Relaxed point defects in Ca2WO5 (P21/c)

Each is one defect in a periodic cell, named by the atoms that it adds and removes. Nearby atoms may have rearranged, and its site needn't be the most stable one. Unless it was free, the lattice is the bulk crystal's, which may come from another functional.

O in place of one W atom (Ca32O81W15, charge +3, atomic moments summing to 0.9 μB), loosely relaxed in r2SCAN:
128
Lattice="-3.8106 0 -10.4538 7.4344 -10.569 0.0015 -7.4344 -10.569 -0.0015" pbc="T T T"
W -3.718 -15.871 -10.429
O -1.948 -15.21 -10.381
O -5.746 -11.239 -10.447
W -7.412 -5.278 -10.443
W -7.482 -10.599 -10.32
O -9.417 -9.634 -9.989
O -6.987 -14.205 -9.718
O 0.444 -14.171 -9.743
O 0.553 -8.942 -9.743
O -7.008 -8.936 -9.594
O -3.277 -20.617 -9.378
O -4.239 -14.496 -9.276
O -4.227 -9.112 -9.316
O -4.104 -3.752 -9.304
Ca -1.746 -7.843 -9.212
Ca -1.697 -13.091 -9.127
Ca -1.748 -2.575 -9.114
Ca -1.583 -18.25 -8.913
O -3.574 -17.042 -8.917
O -3.523 -11.623 -8.931
O -3.536 -6.314 -8.922
O -3.316 -0.832 -8.889
O -0.261 -11.339 -8.707
O -0.307 -6.074 -8.728
O -0.159 -16.532 -8.626
Ca 1.84 -12.68 -8.577
O -7.666 -11.44 -8.611
Ca -5.617 -12.764 -8.489
Ca -5.594 -7.438 -8.475
Ca 1.687 -7.365 -8.509
Ca -3.824 -15.428 -7.168
Ca -3.84 -10.082 -7.2
Ca -3.871 -4.764 -7.229
Ca 3.709 -10.1 -7.038
O -1.697 -8.705 -7.031
O -1.782 -3.501 -6.997
O -1.743 -19.26 -6.876
O -1.812 -13.764 -6.876
O 1.676 -8.948 -6.856
O -5.915 -14.264 -6.761
O 1.456 -14.192 -6.787
O -5.944 -8.956 -6.726
Ca -7.708 -10.452 -6.621
Ca -0.037 -10.475 -6.627
Ca -0.21 -5.199 -6.604
Ca -0.179 -15.743 -6.502
O 2.169 -11.732 -6.375
O 2.051 -6.407 -6.396
O -5.14 -11.778 -6.342
O -5.268 -6.433 -6.317
O -2.557 -6.282 -6.01
O -2.41 -1.027 -5.969
O -2.442 -16.804 -5.946
O -2.262 -11.063 -5.675
W -2.071 -7.867 -5.387
O -7.467 -12.589 -5.33
O -3.787 -8.596 -5.275
W 1.692 -7.891 -5.262
O -0.138 -7.317 -5.336
W -1.828 -2.667 -5.271
W -2.035 -18.465 -5.152
O -0.091 -17.783 -5.167
O -3.708 -13.829 -5.157
W -5.525 -13.247 -5.229
W 1.905 -13.221 -5.225
O -0.067 -12.506 -5.165
W -5.754 -7.873 -5.186
O -3.764 -3.331 -5.238
W -1.787 -13.234 -5.063
O 3.624 -8.57 -5.132
O -1.614 -10.054 -4.774
O -1.386 -4.329 -4.51
O -1.424 -20.059 -4.396
O -1.304 -14.811 -4.409
O 1.232 -9.358 -4.192
O -5.932 -14.702 -4.071
O 1.407 -14.661 -4.1
O -5.979 -9.363 -4.036
Ca -3.633 -5.339 -3.882
Ca -3.656 -15.904 -3.837
Ca 3.886 -10.678 -3.835
Ca -3.795 -10.578 -3.756
O -5.417 -12.16 -3.675
O 2.086 -12.134 -3.685
O 2.086 -6.89 -3.725
Ca -7.493 -11.078 -3.563
O -2.017 -7.363 -3.559
O -5.291 -6.892 -3.629
O -2.106 -1.896 -3.538
O -2.11 -17.609 -3.435
O -2.182 -12.391 -3.423
Ca -0.045 -11.043 -3.252
Ca -0.027 -5.736 -3.273
Ca 0.002 -16.353 -3.208
Ca -5.573 -13.689 -1.956
Ca 1.822 -8.391 -1.985
Ca 1.768 -13.644 -1.93
O -3.535 -14.981 -1.755
O 3.861 -9.743 -1.767
Ca -5.633 -8.381 -1.803
O -3.605 -4.502 -1.755
O -0.234 -20.462 -1.599
O -3.717 -9.726 -1.611
O -0.367 -9.516 -1.556
O -0.295 -14.839 -1.509
O -0.337 -4.207 -1.544
O 0.078 -1.567 -1.493
Ca -2.142 -2.715 -1.389
Ca -2.122 -18.56 -1.332
Ca -1.992 -13.273 -1.27
Ca -2.1 -8.031 -1.277
O 0.242 -12.029 -1.154
O 0.238 -17.391 -1.144
O -6.936 -10.918 -1.099
O 0.419 -6.699 -1.148
O 3.08 -12.17 -0.762
O 3.186 -6.883 -0.806
O -4.487 -12.1 -0.633
O -4.275 -6.9 -0.635
O 5.515 -11.388 -0.069
O -1.881 -16.533 -0.012
W -3.633 -15.852 -0.027
W 3.901 -10.645 -0.032
W 0.122 -10.51 -0.005
O 1.853 -9.856 -0.023
O -1.842 -5.946 -0.045
W 0.106 -5.226 -0.016
O 1.888 -4.589 -0.026

O in place of one W atom (Ca32O81W15, charge +1, atomic moments summing to 0.9 μB), loosely relaxed in r2SCAN:
128
Lattice="-3.8106 0 -10.4538 7.4344 -10.569 0.0015 -7.4344 -10.569 -0.0015" pbc="T T T"
W -3.901 -15.924 -10.44
W -0.159 -15.826 -10.431
O -1.952 -15.257 -10.406
W -0.052 -10.676 -10.425
O -5.647 -5.862 -10.385
W -3.859 -5.25 -10.436
O -1.929 -4.597 -10.449
O -2.183 -9.778 -10.341
O -8.783 -9.473 -10.136
O -6.957 -14.203 -9.775
O 0.472 -14.201 -9.75
O -6.222 -9.027 -9.734
O 0.393 -8.983 -9.658
O -4.795 -9.264 -9.401
O -4.099 -14.427 -9.296
O -4.04 -3.719 -9.276
O -3.951 -19.706 -9.052
Ca -1.776 -13.175 -9.085
O 3.55 -10.551 -9.074
Ca -1.64 -7.803 -9.109
Ca -1.664 -2.581 -9.094
O -3.536 -11.59 -8.976
O -3.635 -16.953 -8.863
O -3.489 -6.342 -8.914
Ca -1.872 -18.322 -8.839
O -7.55 -11.414 -8.716
O -0.329 -11.417 -8.664
O -0.21 -6.051 -8.717
O -0.257 -16.628 -8.643
Ca 1.8 -12.674 -8.575
Ca -5.58 -12.796 -8.548
Ca 1.764 -7.569 -8.464
Ca -5.634 -7.274 -8.386
Ca -3.81 -15.431 -7.154
Ca -3.852 -10.115 -7.195
Ca -3.759 -4.799 -7.179
O -1.726 -14.06 -6.965
O -1.794 -8.72 -7.018
O -1.715 -3.49 -7.014
Ca 3.679 -10.059 -6.911
O -1.644 -19.327 -6.812
O -5.893 -14.283 -6.787
O 1.498 -14.261 -6.831
O 1.494 -9.025 -6.684
O -5.944 -8.913 -6.739
Ca -7.603 -10.545 -6.622
Ca -0.329 -10.478 -6.615
Ca -0.221 -5.212 -6.559
Ca -0.233 -15.772 -6.469
O -5.268 -11.753 -6.409
O 2.288 -11.806 -6.415
O 2.184 -6.502 -6.363
O -5.219 -6.421 -6.255
O -2.32 -1.044 -6.119
O -2.475 -11.599 -6.016
O -2.421 -6.291 -6.02
O -2.442 -16.884 -5.926
W 1.729 -13.205 -5.283
O -0.063 -12.526 -5.306
O -3.767 -3.33 -5.26
W -1.981 -2.677 -5.257
O -3.764 -13.908 -5.219
W -5.684 -13.2 -5.247
W -1.977 -13.236 -5.246
O -7.489 -12.566 -5.245
O -3.763 -8.597 -5.208
W -5.634 -7.921 -5.15
W -1.94 -7.916 -5.248
W 1.769 -7.904 -5.175
O -0.069 -7.244 -5.233
W -1.909 -18.49 -5.107
O -0.049 -17.824 -5.139
O 3.669 -8.54 -5.114
O -1.351 -9.548 -4.543
O -1.354 -4.266 -4.503
O -1.357 -14.813 -4.436
O -1.477 -20.114 -4.284
O -6.009 -14.662 -4.097
O 1.45 -14.698 -4.139
O -5.981 -9.395 -4.04
O 1.467 -9.368 -4.006
Ca -3.572 -15.94 -3.886
Ca -3.547 -10.623 -3.913
Ca -3.62 -5.36 -3.925
Ca 3.775 -10.606 -3.778
O -5.272 -12.166 -3.713
O 2.099 -12.19 -3.72
O -5.295 -6.91 -3.588
O 2.072 -6.836 -3.648
O -2.174 -1.831 -3.559
O -2.073 -12.374 -3.516
O -2.105 -7.103 -3.512
O -2.047 -17.647 -3.37
Ca -7.467 -11.05 -3.399
Ca -0.023 -11.006 -3.386
Ca -0.03 -5.709 -3.284
Ca 0.01 -16.337 -3.234
Ca -5.636 -13.687 -1.994
Ca 1.825 -13.727 -1.994
Ca 1.785 -8.361 -1.896
O -3.563 -15.035 -1.788
O -3.431 -9.812 -1.756
Ca -5.508 -8.436 -1.799
O -3.59 -4.5 -1.764
O 3.746 -9.757 -1.698
O -0.356 -9.543 -1.588
O -0.131 -20.334 -1.488
O -0.281 -14.84 -1.524
Ca -2.028 -13.354 -1.451
O -0.31 -4.19 -1.53
Ca -1.978 -7.918 -1.367
Ca -2.113 -2.723 -1.416
O 0.106 -1.56 -1.385
Ca -2.062 -18.723 -1.292
O 0.308 -12.092 -1.305
O 0.437 -17.36 -1.087
O 0.351 -6.686 -1.148
O -6.927 -10.852 -0.842
O 3.2 -6.91 -0.754
O 2.895 -12.176 -0.689
O -4.47 -12.145 -0.718
O -4.07 -6.944 -0.707
W 0.015 -10.718 -0.174
O -1.878 -16.565 -0.072
O -1.86 -11.425 -0.135
O 5.366 -11.39 -0.118
W -3.681 -10.656 -0.055
W 3.67 -5.263 -0.031

O in place of one W atom (Ca32O81W15, charge -1, atomic moments summing to 0.9 μB), loosely relaxed in r2SCAN:
128
Lattice="-3.8106 0 -10.4538 7.4344 -10.569 0.0015 -7.4344 -10.569 -0.0015" pbc="T T T"
W -3.904 -15.89 -10.421
O -1.917 -15.209 -10.383
O -5.605 -11.351 -10.384
W -0.115 -10.583 -10.447
W -11.132 -10.489 -10.429
O -1.925 -9.92 -10.418
O -5.685 -5.899 -10.387
W -3.866 -5.264 -10.426
O -1.966 -4.532 -10.412
W -0.111 -15.731 -10.298
O -7.203 -8.179 -10.136
O -6.985 -14.145 -9.792
O 0.429 -8.921 -9.719
O 0.48 -14.183 -9.627
O -4.249 -9.101 -9.363
O -4.142 -14.403 -9.293
O -4.267 -3.841 -9.291
O -4.189 -19.669 -9.203
Ca -1.731 -7.892 -9.159
Ca -1.864 -18.513 -9.061
Ca -1.794 -13.094 -9.075
O -3.526 -16.92 -8.884
O -3.441 -11.594 -8.889
O -3.437 -6.325 -8.923
Ca -1.649 -2.38 -8.921
O -3.535 -1.046 -8.887
O -0.26 -11.388 -8.672
O -0.261 -6.043 -8.729
O -0.307 -16.624 -8.648
Ca -5.714 -12.689 -8.452
Ca 1.827 -12.65 -8.473
Ca -5.63 -7.469 -8.526
Ca 1.775 -7.508 -8.496
O -7.609 -11.64 -8.215
Ca -3.793 -15.417 -7.159
Ca -3.771 -10.088 -7.241
Ca -3.806 -4.841 -7.167
Ca 3.65 -10.129 -7.141
O -1.72 -14.089 -6.994
O -1.731 -8.713 -6.993
O -1.711 -19.297 -6.911
O -1.788 -3.52 -6.923
O 1.493 -14.264 -6.769
O -5.884 -8.983 -6.794
O -5.993 -14.282 -6.717
O 1.5 -9.008 -6.748
Ca -0.265 -10.495 -6.568
Ca -0.299 -5.265 -6.561
Ca -0.223 -15.822 -6.498
Ca -7.647 -10.503 -6.467
O -5.31 -6.467 -6.398
O 2.153 -6.483 -6.385
O 2.24 -11.777 -6.326
O -5.083 -11.781 -6.224
O -2.392 -11.626 -6.049
O -2.484 -6.325 -5.958
O -2.479 -16.874 -5.935
O -2.462 -1.05 -5.911
W -1.795 -13.228 -5.259
O -0.017 -12.552 -5.281
W -2.005 -18.521 -5.178
O -0.075 -17.843 -5.198
O -3.722 -13.9 -5.202
W -5.549 -13.278 -5.199
W 1.905 -13.267 -5.217
O -7.484 -12.589 -5.22
O -3.783 -8.658 -5.211
O 3.645 -8.612 -5.195
W -1.998 -7.98 -5.209
W -5.708 -7.922 -5.232
W 1.717 -7.914 -5.217
O -0.085 -7.259 -5.221
O -3.746 -3.366 -5.186
W -1.825 -2.648 -5.209
O -1.314 -14.866 -4.493
O -1.364 -9.587 -4.515
O -1.45 -20.121 -4.387
O -1.36 -4.306 -4.435
O 1.447 -14.701 -4.058
Ca -3.65 -10.838 -4.131
O -6.097 -9.388 -4.12
O 1.425 -9.388 -4.075
O -5.882 -14.72 -3.992
Ca -3.584 -15.904 -3.852
Ca 3.836 -10.672 -3.873
Ca -3.527 -5.363 -3.879
O -5.485 -12.174 -3.662
O 2.097 -12.185 -3.671
O -5.252 -6.914 -3.692
O 2.13 -6.896 -3.68
O -2.028 -12.438 -3.532
O -2.074 -7.146 -3.479
O -2.074 -17.653 -3.442
O -2.112 -1.887 -3.437
Ca 0.009 -11.046 -3.292
Ca 0.022 -5.729 -3.267
Ca -0.002 -16.328 -3.248
Ca -7.528 -11.03 -3.217
O -3.539 -9.617 -2.147
Ca 1.823 -13.673 -1.929
Ca -5.649 -13.648 -1.929
Ca -5.654 -8.412 -1.945
Ca 1.81 -8.427 -1.925
O -3.544 -14.969 -1.754
O 3.849 -9.779 -1.769
O -3.559 -4.623 -1.671
O -3.907 -11.793 -1.627
O -0.26 -9.56 -1.574
O -0.391 -20.058 -1.525
O -0.266 -14.823 -1.525
O -0.286 -4.204 -1.531
Ca -1.841 -7.975 -1.355
Ca -2.146 -18.6 -1.339
Ca -1.926 -13.249 -1.326
Ca -2.027 -2.661 -1.292
O 0.371 -12.071 -1.19
O 0.315 -6.733 -1.158
O 0.489 -17.286 -1.11
O -3.702 -10.567 -1.118
O 0.405 -1.437 -1.114
O 3.163 -6.841 -0.792
O 3.194 -12.254 -0.724
O -4.073 -7.167 -0.535
O -1.879 -16.52 -0.025
O 5.54 -11.227 -0.01
W -0.151 -10.659 -0.001
O -5.663 -9.798 -0.038
W 3.626 -5.206 -0.006

O in place of one W atom (Ca32O81W15, charge -3, atomic moments summing to 0.8 μB), loosely relaxed in r2SCAN:
128
Lattice="-3.8106 0 -10.4538 7.4344 -10.569 0.0015 -7.4344 -10.569 -0.0015" pbc="T T T"
O -5.707 -16.514 -10.423
W -3.915 -15.891 -10.436
W -0.174 -15.837 -10.436
O -1.956 -15.17 -10.426
W -3.936 -10.642 -10.414
W -11.156 -10.47 -10.409
O -9.544 -9.708 -10.403
O -1.965 -4.51 -10.429
O -5.586 -11.292 -10.311
O -6.998 -14.136 -9.776
O 0.453 -14.228 -9.704
O 0.403 -8.906 -9.708
O -6.975 -8.607 -9.745
O -4.224 -14.442 -9.28
O -4.066 -9.109 -9.256
O -4.266 -3.86 -9.294
O -4.333 -19.71 -9.196
Ca -1.666 -18.488 -9.057
Ca -1.716 -13.129 -9.12
Ca -1.771 -7.916 -9.147
Ca -1.654 -2.371 -8.957
O -3.446 -16.937 -8.934
O -3.392 -11.639 -8.885
O -3.428 -6.307 -8.93
O -3.549 -1.053 -8.88
O -0.249 -16.635 -8.696
O -0.252 -11.383 -8.684
O -0.295 -6.048 -8.721
Ca -5.719 -12.696 -8.451
Ca 1.8 -12.71 -8.519
Ca -5.503 -7.463 -8.499
Ca 1.749 -7.493 -8.492
O -7.615 -11.667 -8.192
Ca -3.782 -15.427 -7.186
Ca -3.742 -10.143 -7.198
Ca 3.632 -10.125 -7.157
Ca -3.796 -4.839 -7.185
O -1.71 -14.095 -7.02
O -1.721 -8.723 -6.962
O -1.723 -19.307 -6.913
O -1.8 -3.51 -6.937
O 1.507 -14.279 -6.776
O -5.822 -8.993 -6.776
O -6.017 -14.31 -6.712
O 1.477 -9.001 -6.728
Ca -0.206 -15.835 -6.566
Ca -0.254 -10.509 -6.579
Ca -0.331 -5.268 -6.563
Ca -7.625 -10.482 -6.483
O 2.231 -11.785 -6.36
O -5.296 -6.456 -6.379
O 2.163 -6.489 -6.391
O -5.085 -11.824 -6.278
O -2.491 -16.88 -5.958
O -2.384 -11.639 -6.025
O -2.482 -6.345 -5.947
O -2.481 -1.046 -5.909
W -1.765 -13.246 -5.276
O -7.491 -12.584 -5.25
O 0.001 -12.56 -5.32
W -2.017 -18.52 -5.187
O -0.087 -17.827 -5.227
O -3.712 -13.904 -5.205
W -5.543 -13.291 -5.218
W 1.92 -13.269 -5.235
O -3.781 -8.685 -5.157
O 3.638 -8.615 -5.202
W -2.023 -8 -5.177
W -5.727 -7.924 -5.223
W 1.7 -7.9 -5.207
O -0.083 -7.244 -5.195
O -3.742 -3.375 -5.197
W -1.817 -2.638 -5.219
O -1.313 -14.902 -4.535
O -1.331 -9.596 -4.507
O -1.35 -4.304 -4.453
O -1.457 -20.12 -4.397
O 1.44 -14.683 -4.065
O -6.174 -9.364 -4.132
O -5.857 -14.707 -3.976
Ca -3.603 -10.906 -4
O 1.448 -9.374 -4.047
Ca 3.845 -10.658 -3.868
Ca -3.526 -5.366 -3.861
Ca -3.572 -15.89 -3.842
O 2.099 -12.171 -3.694
O -5.54 -12.149 -3.722
O -5.259 -6.91 -3.698
O 2.15 -6.88 -3.685
O -2.083 -17.653 -3.456
O -1.929 -12.486 -3.543
O -2.067 -7.157 -3.456
O -2.109 -1.882 -3.446
Ca -0.008 -16.313 -3.261
Ca 0.022 -11.022 -3.263
Ca -7.548 -11.031 -3.204
Ca 0.029 -5.718 -3.246
O -3.684 -9.624 -2.201
Ca 1.814 -13.659 -1.935
Ca -5.577 -13.552 -1.917
Ca -5.671 -8.414 -1.922
Ca 1.821 -8.408 -1.913
O 3.893 -9.746 -1.773
O -3.505 -14.978 -1.748
O -3.851 -11.931 -1.71
O -3.533 -4.488 -1.744
O -0.405 -20.075 -1.531
O -0.267 -14.801 -1.528
O -0.295 -9.519 -1.522
O -0.285 -4.188 -1.538
Ca -2.088 -18.551 -1.319
Ca -1.951 -13.187 -1.288
Ca -2.129 -8.146 -1.325
Ca -2.068 -2.686 -1.281
O 0.315 -17.312 -1.181
O 0.365 -12.038 -1.187
O 0.429 -6.696 -1.156
O -3.829 -10.638 -1.135
O 0.409 -1.417 -1.104
O 3.169 -12.214 -0.754
O 3.185 -6.834 -0.794
O -4.271 -6.919 -0.733
O 5.526 -11.245 -0.023
W 3.711 -10.566 -0.01
O 1.902 -9.911 -0.008
O -1.866 -5.967 -0.032
W -0.095 -5.28 -0.01
W 3.602 -5.192 0

O in place of one W atom (Ca32O81W15, charge -5, atomic moments summing to 0.9 μB), loosely relaxed in r2SCAN:
128
Lattice="-3.8106 0 -10.4538 7.4344 -10.569 0.0015 -7.4344 -10.569 -0.0015" pbc="T T T"
O -5.673 -16.566 -10.421
W -3.888 -15.888 -10.443
W -3.94 -10.599 -10.414
W -3.903 -5.294 -10.449
W -0.183 -5.24 -10.427
O -1.941 -4.559 -10.418
O -5.609 -11.205 -10.328
O 0.472 -14.155 -9.737
O 0.445 -8.919 -9.716
O -6.943 -14.334 -9.569
O -6.909 -8.597 -9.609
O -4.23 -19.694 -9.263
O -4.223 -14.432 -9.283
O -4.202 -3.842 -9.274
O -3.975 -9.099 -9.232
Ca -8.899 -8.009 -9.184
Ca -1.708 -13.105 -9.123
Ca -1.765 -7.932 -9.146
O -3.399 -16.919 -8.951
Ca -1.678 -2.428 -8.958
O -3.406 -11.637 -8.898
O -3.433 -6.31 -8.921
O -3.531 -1.046 -8.917
O -0.322 -16.522 -8.727
O -0.253 -11.367 -8.681
O -0.285 -6.169 -8.701
Ca -5.728 -12.689 -8.454
Ca 1.816 -12.698 -8.541
Ca -5.515 -7.515 -8.539
Ca 1.79 -7.505 -8.524
O -7.642 -11.778 -8.086
Ca -3.782 -15.407 -7.198
Ca -3.714 -10.131 -7.189
Ca 3.666 -10.108 -7.199
Ca -3.825 -4.85 -7.175
O -1.722 -14.058 -7.004
O -1.706 -8.706 -6.961
O -1.714 -19.267 -6.934
O -1.827 -3.536 -6.919
O 1.488 -14.239 -6.779
O -5.771 -9 -6.769
O 1.508 -9 -6.753
O -6.009 -14.311 -6.674
Ca -0.211 -15.806 -6.578
Ca -0.254 -10.478 -6.58
Ca -0.329 -5.274 -6.609
Ca -7.601 -10.447 -6.517
O 2.249 -11.763 -6.364
O 2.172 -6.485 -6.425
O -5.375 -6.425 -6.431
O -5.08 -11.823 -6.284
O -2.377 -11.606 -6.018
O -2.479 -6.317 -5.957
O -2.521 -16.844 -5.933
O -2.476 -1.035 -5.934
O -0.101 -17.801 -5.253
W -1.792 -13.205 -5.252
O -0.008 -12.523 -5.301
W -2.002 -18.492 -5.215
O -3.706 -13.88 -5.186
W -5.541 -13.262 -5.194
W 1.905 -13.237 -5.232
O -7.494 -12.575 -5.248
O -3.779 -8.621 -5.19
O 3.643 -8.601 -5.235
W -2.014 -7.966 -5.156
W -5.713 -7.896 -5.249
W 1.719 -7.886 -5.231
O -0.062 -7.226 -5.218
O -3.757 -3.355 -5.184
W -1.822 -2.627 -5.227
O -1.309 -14.866 -4.529
O -1.319 -9.57 -4.522
O -1.486 -20.098 -4.406
O -1.346 -4.277 -4.431
O -6.224 -9.322 -4.175
O 1.423 -14.65 -4.068
O 1.444 -9.36 -4.068
O -5.835 -14.7 -3.952
Ca -3.622 -10.769 -3.886
Ca 3.83 -10.632 -3.897
Ca -3.564 -15.862 -3.819
Ca -3.5 -5.34 -3.827
O -5.561 -12.119 -3.715
O 2.083 -12.135 -3.695
O -5.26 -6.856 -3.748
O 2.171 -6.876 -3.703
O -2.075 -17.633 -3.462
O -1.958 -12.447 -3.517
O -2.017 -7.113 -3.47
O -2.13 -1.85 -3.469
Ca -0.014 -16.289 -3.269
Ca -7.573 -10.997 -3.235
Ca -0.004 -10.986 -3.248
Ca 0.025 -5.723 -3.239
O -3.716 -9.378 -2.357
Ca -5.619 -8.407 -1.988
Ca -5.66 -13.565 -1.883
Ca 1.795 -13.631 -1.936
Ca 1.828 -8.4 -1.913
O 3.904 -9.743 -1.797
O -3.542 -4.394 -1.775
O -3.457 -15.014 -1.685
O -3.945 -11.904 -1.723
O -0.393 -20.049 -1.545
O -0.317 -14.781 -1.533
O -0.28 -9.48 -1.509
O -0.288 -4.194 -1.531
Ca -2.092 -18.551 -1.336
Ca -1.984 -13.149 -1.254
Ca -2.054 -2.658 -1.3
O 0.356 -17.273 -1.209
O 0.339 -12.021 -1.188
Ca -2.322 -8.264 -1.186
O 0.272 -1.436 -1.184
O 0.464 -6.676 -1.143
O 3.161 -12.194 -0.768
O 3.204 -6.897 -0.781
O -4.321 -6.787 -0.809
O -4.147 -12.443 -0.477
O -5.627 -9.863 -0.092
W 3.63 -15.784 -0.004
O 1.843 -15.087 -0.004
O 5.526 -11.234 -0.018
W 3.727 -10.564 -0.023
W -7.291 -10.486 -0.013
O 1.923 -9.903 -0.03
O -1.877 -5.914 -0.031

Ca in place of one O atom (Ca33O79W16, charge +2), loosely relaxed in r2SCAN:
128
Lattice="-3.8106 0 -10.4538 7.4344 -10.569 0.0015 -7.4344 -10.569 -0.0015" pbc="T T T"
O -5.651 -16.585 -10.446
W -7.374 -15.912 -10.375
O -5.717 -11.301 -10.419
O 1.727 -11.231 -10.425
W -3.932 -10.658 -10.407
W -7.637 -10.572 -10.416
W -0.165 -10.583 -10.399
O -1.978 -9.967 -10.36
O -9.403 -9.888 -10.437
W -3.737 -5.244 -10.417
O 0.512 -14.252 -9.757
O -6.967 -14.255 -9.727
O -6.986 -8.97 -9.708
O 0.391 -8.964 -9.629
O -4.216 -19.701 -9.332
O -4.172 -14.425 -9.282
O -4.18 -9.155 -9.282
O -4.097 -3.868 -9.229
Ca -1.732 -18.396 -9.142
Ca -1.765 -13.174 -9.131
Ca -1.74 -7.918 -9.057
Ca -1.727 -2.611 -9.074
O -3.471 -6.39 -8.963
O -3.454 -1.083 -8.995
O -3.517 -16.928 -8.924
O -3.526 -11.678 -8.88
O -0.216 -16.66 -8.754
O -7.708 -11.401 -8.676
O -0.256 -11.445 -8.68
O -0.301 -6.091 -8.702
Ca -5.638 -12.785 -8.461
Ca 1.801 -12.792 -8.51
Ca -5.616 -7.494 -8.515
Ca 1.827 -7.531 -8.478
Ca -3.879 -15.457 -7.185
Ca -3.795 -10.112 -7.176
Ca 3.699 -10.133 -7.232
Ca -3.704 -4.884 -7.154
O -1.735 -19.294 -7.028
O -1.75 -14 -7.004
O -1.676 -3.476 -6.972
O -1.668 -8.721 -6.93
O 1.7 -9.053 -6.766
O -5.921 -9.002 -6.79
O -5.977 -14.274 -6.707
O 1.439 -14.274 -6.742
Ca -0.29 -15.8 -6.616
Ca -7.688 -10.468 -6.58
Ca -0.17 -10.442 -6.62
O 2.257 -11.788 -6.426
O -5.158 -6.497 -6.364
O 1.946 -6.449 -6.385
Ca -0.213 -5.268 -6.425
O -5.176 -11.807 -6.329
O -2.409 -0.997 -6.052
O -2.436 -16.839 -6.02
O -2.4 -11.527 -6.014
O -2.325 -6.321 -5.986
W -2.045 -18.543 -5.273
O -0.068 -17.822 -5.293
O -3.703 -13.861 -5.255
W 1.932 -13.219 -5.265
W -1.755 -13.107 -5.316
O -0.008 -12.433 -5.299
O -3.767 -8.637 -5.251
W -5.753 -7.91 -5.252
O -3.735 -3.284 -5.308
W -1.801 -2.565 -5.271
W -5.494 -13.259 -5.2
O -7.45 -12.535 -5.237
O 3.652 -8.559 -5.209
W -2.026 -7.978 -5.168
W 1.587 -7.92 -5.233
O -0.067 -7.125 -4.8
O -1.189 -14.771 -4.559
O -1.381 -20.103 -4.505
O -1.49 -4.219 -4.463
O -1.34 -9.539 -4.436
Ca -3.094 -15.743 -4.059
O -5.945 -9.398 -4.104
O -5.904 -14.734 -3.959
O 1.546 -14.651 -4.034
Ca -3.79 -5.315 -3.969
Ca -3.596 -10.655 -3.907
Ca 3.831 -10.591 -3.896
O 1.475 -9.256 -3.926
O -5.351 -12.147 -3.679
O 2.08 -12.108 -3.724
O -5.373 -6.898 -3.693
O -2.057 -17.659 -3.51
O -2.09 -12.43 -3.528
O -2.114 -1.77 -3.537
O -2.381 -7.177 -3.44
Ca 0.054 -16.296 -3.29
Ca -7.465 -10.967 -3.321
Ca -0.016 -11.018 -3.279
Ca -0.739 -5.668 -3.08
Ca 2.135 -5.768 -2.412
Ca 1.825 -13.617 -1.972
Ca -5.602 -8.395 -1.971
Ca -5.704 -13.467 -1.909
O -3.516 -15.129 -1.788
Ca 1.753 -8.634 -1.78
O -3.461 -4.514 -1.805
O -3.552 -9.862 -1.738
O 3.876 -9.792 -1.704
O -0.283 -20.043 -1.556
O -0.36 -14.813 -1.519
O -0.341 -9.551 -1.49
O -0.346 -4.154 -1.459
Ca -2.067 -18.583 -1.397
Ca -2.088 -13.269 -1.374
Ca -2.098 -2.615 -1.402
Ca -2.138 -8.114 -1.323
O 0.432 -6.678 -1.296
O 0.234 -1.419 -1.247
O 0.412 -17.289 -1.149
O 0.354 -12.042 -1.148
O -4.238 -6.927 -0.769
O 3.177 -6.945 -0.802
O -4.288 -12.241 -0.688
O 3.173 -12.217 -0.737
O -1.795 -6.015 -0.071
W -3.6 -5.317 -0.059
O 1.898 -4.648 -0.104
W 0.139 -15.827 -0.01
O 1.921 -15.172 -0.035
W 7.338 -10.573 -0.018
